Relaxed surfaces of BeO (Pm-3n)

Miller indices refer to the conventional cell with roughly a = 4.7 Å. A slab's termination, or an adsorbate's site, needn't be the most stable one. Unless it was free, the lattice is the bulk crystal's, which may come from another functional.

A (110) slab (24 Be and 24 O atoms), relaxed in r2SCAN+rVV10:
48
Lattice="4.6427 0 0 0 6.5657 0 0 0 24.91" pbc="T T F"
O 0 0.693 6.752
O 2.321 2.59 6.752
Be 2.321 4.018 7.108
Be 0 5.83 7.108
Be 1.161 1.641 7.418
Be 3.482 1.641 7.418
O 1.161 4.924 7.657
O 3.482 4.924 7.657
O 2.321 0.831 8.325
O 0 2.452 8.325
Be 0 4.034 8.426
Be 2.321 5.815 8.426
Be 2.321 0.855 9.976
Be 0 2.428 9.976
O 0 4.073 10.031
O 2.321 5.776 10.031
O 1.161 1.641 10.812
O 3.482 1.641 10.812
Be 1.161 4.924 10.834
Be 3.482 4.924 10.834
Be 0 0.82 11.631
Be 2.321 2.463 11.631
O 2.321 4.104 11.638
O 0 5.745 11.638
O 0 0.821 13.272
O 2.321 2.462 13.272
Be 2.321 4.103 13.279
Be 0 5.746 13.279
Be 1.161 1.641 14.076
Be 3.482 1.641 14.076
O 1.161 4.924 14.098
O 3.482 4.924 14.098
O 2.321 0.79 14.879
O 0 2.493 14.879
Be 0 4.138 14.934
Be 2.321 5.711 14.934
Be 2.321 0.751 16.484
Be 0 2.532 16.484
O 0 4.114 16.585
O 2.321 5.734 16.585
O 1.161 1.641 17.253
O 3.482 1.641 17.253
Be 1.161 4.924 17.492
Be 3.482 4.924 17.492
Be 0 0.735 17.802
Be 2.321 2.548 17.802
O 2.321 3.976 18.158
O 0 5.873 18.158

A (211) slab (36 Be and 36 O atoms), relaxed in r2SCAN+rVV10:
72
Lattice="6.5657 0 0 0 8.0413 0 0 0 23.8445" pbc="T T F"
O 4.223 3.434 6.835
O 2.343 7.455 6.835
Be 2.685 3.434 7.032
Be 3.881 7.455 7.032
O 4.856 0.541 7.2
O 1.709 4.562 7.2
Be 1.805 0.649 7.47
Be 4.761 4.67 7.47
Be 4.245 1.981 7.587
Be 2.321 6.002 7.587
O 2.526 2.016 7.703
O 4.04 6.036 7.703
Be 5.728 0.63 8.562
Be 0.838 4.651 8.562
O 0.825 0.704 8.668
O 5.741 4.725 8.668
Be 1.639 2.047 9.135
O 4.978 1.997 9.068
O 1.588 6.017 9.068
Be 4.927 6.068 9.135
Be 5.759 3.336 9.573
O 0.818 3.354 9.575
Be 0.806 7.357 9.573
O 5.748 7.375 9.575
O 2.475 2.022 10.517
Be 4.121 2.001 10.481
Be 2.445 6.022 10.481
O 4.091 6.042 10.517
O 4.919 3.346 10.975
Be 1.644 3.357 10.989
O 1.646 7.366 10.975
Be 4.921 7.377 10.989
O 4.104 0.669 11.442
O 2.461 4.69 11.442
Be 2.464 0.671 11.451
Be 4.101 4.692 11.451
Be 5.747 3.35 12.393
O 0.821 3.352 12.402
Be 0.818 7.37 12.393
O 5.744 7.372 12.402
O 1.637 0.675 12.869
Be 4.927 0.664 12.856
Be 1.638 4.685 12.856
O 4.929 4.696 12.869
O 5.757 1.999 13.327
O 0.808 6.019 13.327
Be 0.838 2.02 13.363
Be 5.728 6.04 13.363
Be 2.477 0.685 14.272
O 4.101 0.667 14.27
O 2.465 4.687 14.27
Be 4.089 4.705 14.272
Be 4.922 1.974 14.71
Be 1.644 5.994 14.71
O 1.695 2.024 14.776
O 4.871 6.045 14.776
O 4.108 3.316 15.176
O 2.458 7.337 15.176
Be 2.445 3.39 15.283
Be 4.121 7.411 15.283
O 5.809 2.005 16.142
O 0.757 6.026 16.142
Be 0.962 2.04 16.258
Be 5.604 6.06 16.258
Be 5.088 3.371 16.375
Be 1.478 7.392 16.375
O 1.573 3.479 16.644
O 4.992 7.5 16.644
Be 5.968 0.586 16.813
Be 0.598 4.607 16.813
O 0.94 0.587 17.009
O 5.625 4.607 17.009

A (111) slab (24 Be and 24 O atoms), relaxed in r2SCAN+rVV10:
48
Lattice="6.5657 0 0 3.2829 5.6861 0 0 0 22.8015" pbc="T T F"
O 7.23 1.451 6.8
O 4.207 4.386 6.8
O 8.26 5.536 6.8
Be 1.425 0.11 6.964
Be 5.758 1.18 6.964
Be 2.665 4.397 6.964
Be 4.062 0.4 8.034
Be 1.598 1.969 8.034
Be 4.189 3.318 8.034
O 2.441 0.528 8.074
O 4.888 1.85 8.074
O 2.52 3.308 8.074
Be 5.747 2.363 9.409
O 7.386 2.398 9.407
O 4.949 3.777 9.407
Be 8.212 3.796 9.409
Be 5.738 5.214 9.409
O 7.362 5.198 9.407
Be 4.917 0.003 10.732
Be 0.827 1.426 10.732
O 5.753 1.411 10.733
Be 4.105 4.257 10.732
O 9.033 4.277 10.733
O 4.911 5.684 10.733
Be 2.456 0.469 12.07
O 4.096 0.484 12.068
O 1.654 1.897 12.068
Be 4.932 1.893 12.07
Be 2.461 3.325 12.07
O 4.099 3.305 12.068
O 5.77 2.384 13.394
Be 7.393 2.368 13.393
Be 4.92 3.785 13.393
O 8.182 3.805 13.394
O 5.745 5.184 13.394
Be 7.384 5.219 13.393
O 4.961 0.046 14.728
O 0.842 1.367 14.728
O 4.046 4.273 14.728
Be 5.787 1.496 14.767
Be 8.943 4.264 14.767
Be 4.968 5.613 14.767
Be 4.09 0.716 15.837
Be 1.857 1.786 15.837
Be 3.901 3.185 15.837
O 2.619 0.445 16.001
O 4.871 2.046 16.001
O 2.359 3.196 16.001

A (221) slab (42 Be and 42 O atoms), relaxed in r2SCAN+rVV10:
84
Lattice="6.5657 0 0 3.2829 9.8486 0 0 0 24.2529" pbc="T T F"
O 0.658 1.964 6.789
Be 5.766 1.727 7.041
O 4.988 0.402 7.233
Be 1.424 0.73 7.321
O 2.579 4.135 7.511
O 4.218 9.169 7.556
Be 9.24 9.193 7.699
Be 1.638 2.854 7.773
Be 4.006 3.957 7.848
O 4.887 2.667 7.947
Be 4.058 1.233 8.266
O 2.455 1.425 8.255
O 7.254 6.29 8.298
Be 8.203 4.982 8.543
Be 5.814 6.161 8.61
O 4.916 4.871 8.75
O 7.391 3.592 9.006
Be 4.197 8.483 9.032
Be 5.798 3.512 9.07
O 9.096 8.435 9.058
Be 8.157 7.101 9.369
O 4.923 7.086 9.492
Be 2.456 0.829 9.818
O 4.08 0.778 9.824
O 2.441 5.763 9.792
Be 4.036 5.758 9.865
O 4.953 9.298 10.226
Be 8.22 9.272 10.203
O 5.772 2.984 10.59
Be 7.415 3.023 10.557
Be 5.764 7.949 10.626
O 7.392 7.932 10.585
O 1.635 1.646 10.961
Be 4.923 1.622 10.959
O 5.753 0.265 11.344
Be 2.434 5.206 11.344
Be 0.823 0.275 11.359
O 4.077 5.195 11.38
O 1.647 3.833 11.732
Be 4.929 3.824 11.732
Be 2.451 2.466 12.121
O 4.092 2.46 12.098
Be 7.397 7.382 12.132
O 5.757 7.388 12.155
Be 4.92 6.024 12.521
O 8.201 6.015 12.521
Be 7.415 4.643 12.909
O 5.771 4.653 12.873
O 4.096 9.584 12.908
Be 9.025 9.573 12.894
Be 4.926 8.226 13.294
O 8.214 8.202 13.292
Be 4.085 1.899 13.627
O 2.457 1.916 13.668
Be 2.433 6.826 13.695
O 4.077 6.865 13.663
O 4.895 0.551 14.027
Be 1.629 0.577 14.05
Be 5.813 4.09 14.388
Be 7.392 9.02 14.434
O 5.768 9.071 14.428
O 7.408 4.085 14.46
O 4.925 2.762 14.76
Be 1.691 2.748 14.884
O 0.753 1.413 15.195
Be 5.652 1.366 15.221
O 2.457 6.257 15.247
Be 4.05 6.337 15.183
O 4.933 4.977 15.503
Be 4.035 3.688 15.643
Be 1.646 4.867 15.709
O 2.595 3.558 15.955
O 7.393 8.423 15.997
Be 5.79 8.615 15.987
O 4.962 7.181 16.306
Be 5.842 5.891 16.405
Be 8.21 6.995 16.479
Be 0.608 0.656 16.554
O 5.63 0.68 16.696
O 7.269 5.713 16.742
Be 8.424 9.119 16.932
O 4.86 9.447 17.02
Be 4.083 8.121 17.212
O 9.191 7.884 17.463

A (110) slab (36 Be and 36 O atoms), relaxed in r2SCAN+rVV10 with the first 24 atoms held:
72
Lattice="4.6427 0 0 0 6.5657 0 0 0 31.4757" pbc="T T F"
O 0 0.821 13.276
O 2.321 2.462 13.276
Be 2.321 4.104 13.276
Be 0 5.745 13.276
Be 1.161 1.641 14.096
Be 3.482 1.641 14.096
O 1.161 4.924 14.096
O 3.482 4.924 14.096
O 2.321 0.821 14.917
O 0 2.462 14.917
Be 0 4.104 14.917
Be 2.321 5.745 14.917
Be 2.321 0.821 16.559
Be 0 2.462 16.559
O 0 4.104 16.559
O 2.321 5.745 16.559
O 1.161 1.641 17.379
O 3.482 1.641 17.379
Be 1.161 4.924 17.379
Be 3.482 4.924 17.379
Be 0 0.821 18.2
Be 2.321 2.462 18.2
O 2.321 4.104 18.2
O 0 5.745 18.2
O 0 0.693 6.753
O 2.321 2.59 6.753
Be 2.321 4.018 7.109
Be 0 5.83 7.109
Be 1.161 1.641 7.42
Be 3.482 1.641 7.42
O 1.161 4.924 7.658
O 3.482 4.924 7.658
O 2.321 0.832 8.327
O 0 2.451 8.327
Be 0 4.033 8.427
Be 2.321 5.815 8.427
Be 2.321 0.855 9.978
Be 0 2.427 9.978
O 0 4.073 10.032
O 2.321 5.776 10.032
O 1.161 1.641 10.814
O 3.482 1.641 10.814
Be 1.161 4.924 10.834
Be 3.482 4.924 10.834
Be 0 0.822 11.635
Be 2.321 2.46 11.635
O 2.321 4.102 11.638
O 0 5.746 11.638
O 0 0.82 19.838
O 2.321 2.463 19.838
Be 2.321 4.105 19.84
Be 0 5.743 19.84
Be 1.161 1.641 20.642
Be 3.482 1.641 20.642
O 1.161 4.924 20.661
O 3.482 4.924 20.661
O 2.321 0.79 21.444
O 0 2.493 21.444
Be 0 4.138 21.498
Be 2.321 5.71 21.498
Be 2.321 0.75 23.049
Be 0 2.533 23.049
O 0 4.114 23.149
O 2.321 5.734 23.149
O 1.161 1.641 23.818
O 3.482 1.641 23.818
Be 1.161 4.924 24.056
Be 3.482 4.924 24.056
Be 0 0.735 24.366
Be 2.321 2.548 24.366
O 2.321 3.976 24.723
O 0 5.873 24.723

A (211) slab (54 Be and 54 O atoms), relaxed in r2SCAN+rVV10 with the first 36 atoms held:
108
Lattice="6.5657 0 0 0 8.0413 0 0 0 29.5305" pbc="T T F"
O 0.821 3.351 12.396
Be 5.745 3.351 12.396
Be 0.821 7.371 12.396
O 5.745 7.371 12.396
O 1.641 0.67 12.87
Be 4.924 0.67 12.87
Be 1.641 4.691 12.87
O 4.924 4.691 12.87
Be 0.821 2.01 13.344
O 5.745 2.01 13.344
O 0.821 6.031 13.344
Be 5.745 6.031 13.344
Be 2.462 0.67 14.291
O 4.104 0.67 14.291
O 2.462 4.691 14.291
Be 4.104 4.691 14.291
O 1.641 2.01 14.765
Be 4.924 2.01 14.765
Be 1.641 6.031 14.765
O 4.924 6.031 14.765
Be 2.462 3.351 15.239
O 4.104 3.351 15.239
O 2.462 7.371 15.239
Be 4.104 7.371 15.239
Be 0.821 2.01 16.187
O 5.745 2.01 16.187
O 0.821 6.031 16.187
Be 5.745 6.031 16.187
O 1.641 3.351 16.661
Be 4.924 3.351 16.661
Be 1.641 7.371 16.661
O 4.924 7.371 16.661
O 0.821 0.67 17.134
Be 5.745 0.67 17.134
Be 0.821 4.691 17.134
O 5.745 4.691 17.134
O 4.223 3.434 6.836
O 2.343 7.455 6.836
Be 2.685 3.434 7.032
Be 3.881 7.455 7.032
O 4.856 0.541 7.2
O 1.709 4.562 7.2
Be 1.805 0.649 7.47
Be 4.761 4.67 7.47
Be 4.245 1.981 7.587
Be 2.321 6.001 7.587
O 2.526 2.015 7.704
O 4.039 6.036 7.704
Be 5.728 0.63 8.562
Be 0.838 4.651 8.562
O 0.825 0.704 8.669
O 5.741 4.725 8.669
Be 1.64 2.047 9.135
O 4.978 1.996 9.069
O 1.588 6.016 9.069
Be 4.926 6.067 9.135
Be 5.76 3.336 9.573
O 0.819 3.355 9.575
Be 0.805 7.356 9.573
O 5.746 7.375 9.575
O 2.475 2.022 10.518
Be 4.121 2.001 10.484
Be 2.445 6.022 10.484
O 4.09 6.043 10.518
O 4.92 3.346 10.975
Be 1.646 3.36 10.989
O 1.646 7.366 10.975
Be 4.92 7.381 10.989
Be 2.466 0.67 11.452
O 4.105 0.672 11.45
O 2.461 4.692 11.45
Be 4.099 4.691 11.452
O 4.105 3.349 18.08
Be 2.466 3.35 18.078
O 2.461 7.37 18.08
Be 4.099 7.371 18.078
Be 1.646 0.661 18.542
Be 4.92 4.681 18.542
O 4.92 0.675 18.556
O 1.646 4.696 18.556
O 2.475 1.998 19.012
Be 4.121 2.019 19.047
Be 2.445 6.04 19.047
O 4.09 6.019 19.012
O 0.819 0.666 19.956
Be 5.76 0.685 19.957
Be 0.805 4.706 19.957
O 5.746 4.687 19.956
Be 1.64 1.974 20.395
Be 4.926 5.995 20.395
O 4.978 2.025 20.461
O 1.588 6.045 20.461
O 0.825 3.316 20.861
O 5.741 7.337 20.861
Be 5.728 3.39 20.969
Be 0.838 7.411 20.969
O 2.526 2.005 21.827
O 4.039 6.026 21.827
Be 4.245 2.04 21.943
Be 2.321 6.06 21.943
Be 1.805 3.371 22.06
Be 4.761 7.392 22.06
O 4.856 3.48 22.33
O 1.709 7.5 22.33
Be 2.685 0.587 22.498
Be 3.881 4.607 22.498
O 4.223 0.587 22.694
O 2.343 4.607 22.694

A (111) slab (36 Be and 36 O atoms), relaxed in r2SCAN+rVV10 with the first 24 atoms held:
72
Lattice="6.5657 0 0 3.2829 5.6861 0 0 0 28.1624" pbc="T T F"
Be 2.462 0.474 12.071
O 4.104 0.474 12.071
O 1.641 1.895 12.071
Be 4.924 1.895 12.071
Be 2.462 3.317 12.071
O 4.104 3.317 12.071
O 5.745 2.369 13.411
Be 7.386 2.369 13.411
Be 4.924 3.791 13.411
O 8.207 3.791 13.411
O 5.745 5.212 13.411
Be 7.386 5.212 13.411
Be 1.641 0 14.751
O 4.924 0 14.751
O 0.821 1.422 14.751
Be 5.745 1.422 14.751
Be 2.462 4.265 14.751
O 4.104 4.265 14.751
O 2.462 0.474 16.092
Be 4.104 0.474 16.092
Be 1.641 1.895 16.092
O 4.924 1.895 16.092
O 2.462 3.317 16.092
Be 4.104 3.317 16.092
O 7.23 1.451 6.8
O 4.207 4.385 6.8
O 8.26 5.536 6.8
Be 1.425 0.109 6.965
Be 5.759 1.18 6.965
Be 2.665 4.397 6.965
Be 4.062 0.4 8.035
Be 1.598 1.968 8.035
Be 4.188 3.318 8.035
O 2.441 0.528 8.074
O 4.888 1.85 8.074
O 2.519 3.308 8.074
Be 5.746 2.364 9.41
O 7.385 2.396 9.407
O 4.948 3.778 9.407
Be 8.211 3.795 9.41
Be 5.739 5.214 9.41
O 7.363 5.198 9.407
O 1.633 0 10.735
Be 4.919 0 10.733
Be 0.824 1.426 10.733
O 5.75 1.414 10.735
O 2.466 4.272 10.735
Be 4.106 4.26 10.733
Be 5.742 2.365 17.429
O 7.382 2.377 17.427
O 4.933 3.791 17.427
Be 8.212 3.79 17.429
Be 5.743 5.217 17.429
O 7.382 5.204 17.427
O 1.618 0.013 18.755
O 5.746 1.394 18.755
Be 7.385 1.427 18.752
O 2.485 4.279 18.755
Be 4.109 4.263 18.752
Be 8.203 5.682 18.752
Be 2.377 0.473 20.127
O 4.046 0.483 20.088
Be 4.968 1.822 20.127
O 1.678 1.941 20.088
O 4.125 3.263 20.088
Be 2.504 3.391 20.127
Be 7.373 2.611 21.197
Be 5.14 3.682 21.197
Be 7.184 5.08 21.197
O 5.901 2.34 21.363
O 8.154 3.94 21.363
O 5.642 5.092 21.363
